Relaxed structures: Bi2Se3 on SiH

In the stack, the two sheets are strained by up to about 3% to share a cell.

The stack (Bi24H26Se36Si26), relaxed in r2SCAN+rVV10:
112
Lattice="14.1092 0 0 -7.0546 12.2189 0 0 0 27.3993" pbc="T T F"
H 10.309 0.939 7.014
H 6.511 1.881 7.014
H 2.716 2.819 7.012
H -1.085 3.754 7.009
H 9.226 4.697 7.013
H 5.431 5.641 7.012
H 1.631 6.58 7.005
H -2.174 7.518 7.008
H 8.141 8.459 7.014
H 4.343 9.402 7.011
H 0.539 10.343 7.009
H -3.259 11.281 7.014
H -7.054 12.218 7.015
Si 0 0 8.509
Si 10.31 0.94 8.507
Si 6.512 1.88 8.507
Si 2.716 2.819 8.505
Si -1.084 3.757 8.502
Si 9.226 4.698 8.506
Si 5.428 5.641 8.504
Si 1.63 6.58 8.497
Si -2.172 7.517 8.501
Si 8.139 8.459 8.507
Si 4.341 9.401 8.504
Si 0.54 10.341 8.501
Si -3.258 11.279 8.506
Si 8.138 0.313 9.209
Si 4.343 1.252 9.211
Si 0.546 2.193 9.207
Si 10.856 3.133 9.208
Si 7.055 4.074 9.21
Si 3.258 5.015 9.199
Si -0.541 5.951 9.191
Si 9.768 6.89 9.207
Si 5.967 7.835 9.208
Si 2.168 8.775 9.194
Si -1.631 9.709 9.2
Si -5.428 10.651 9.212
Si 4.883 11.594 9.211
H 8.132 0.313 10.703
H 4.342 1.254 10.704
H 0.552 2.193 10.699
H 10.858 3.128 10.702
H 7.056 4.075 10.704
H 3.263 5.022 10.691
H -0.536 5.946 10.682
H 9.769 6.884 10.7
H 5.968 7.839 10.701
H 2.162 8.779 10.685
H -1.637 9.704 10.692
H -5.428 10.65 10.706
H 4.882 11.596 10.704
Se 2.66 0.173 13.344
Se 9.721 0.17 13.347
Se 6.191 2.206 13.342
Se 9.711 4.248 13.345
Se 6.189 6.271 13.347
Se 6.192 10.348 13.343
Se -0.877 2.208 13.35
Se 2.653 4.234 13.36
Se -0.873 6.287 13.374
Se -4.391 8.326 13.351
Se 2.67 8.308 13.369
Se -0.854 10.36 13.359
Bi 0.31 0.169 14.932
Bi 7.367 0.173 14.936
Bi 3.838 2.203 14.934
Bi 10.891 2.207 14.933
Bi 0.308 4.239 14.945
Bi 7.364 4.242 14.931
Bi -3.224 6.281 14.941
Bi 3.841 6.276 14.943
Bi 7.364 8.317 14.932
Bi -3.219 10.355 14.936
Bi 3.842 10.355 14.938
Bi 0.311 8.319 14.95
Se 5.015 0.171 16.899
Se 12.068 0.172 16.896
Se 1.485 2.206 16.892
Se 8.541 2.209 16.902
Se -2.045 4.244 16.897
Se 5.013 4.24 16.9
Se 1.486 6.279 16.897
Se 8.537 6.28 16.901
Se -2.042 8.318 16.893
Se 5.014 8.315 16.893
Se -5.569 10.353 16.889
Se 1.488 10.354 16.896
Bi 2.663 0.17 18.856
Bi 9.714 0.172 18.854
Bi -0.866 2.207 18.856
Bi 6.191 2.207 18.853
Bi 2.663 4.243 18.855
Bi 9.714 4.242 18.853
Bi -0.867 6.278 18.856
Bi 6.189 6.277 18.854
Bi -4.393 8.314 18.856
Bi 2.662 8.316 18.856
Bi -0.865 10.354 18.855
Bi 6.188 10.353 18.856
Se 0.31 0.169 20.438
Se 7.366 0.169 20.439
Se 3.835 2.206 20.439
Se 10.892 2.207 20.439
Se 0.308 4.242 20.438
Se 7.364 4.243 20.439
Se -3.217 6.281 20.438
Se 3.836 6.278 20.438
Se 0.31 8.316 20.438
Se 7.365 8.317 20.438
Se -3.218 10.353 20.438
Se 3.838 10.351 20.438
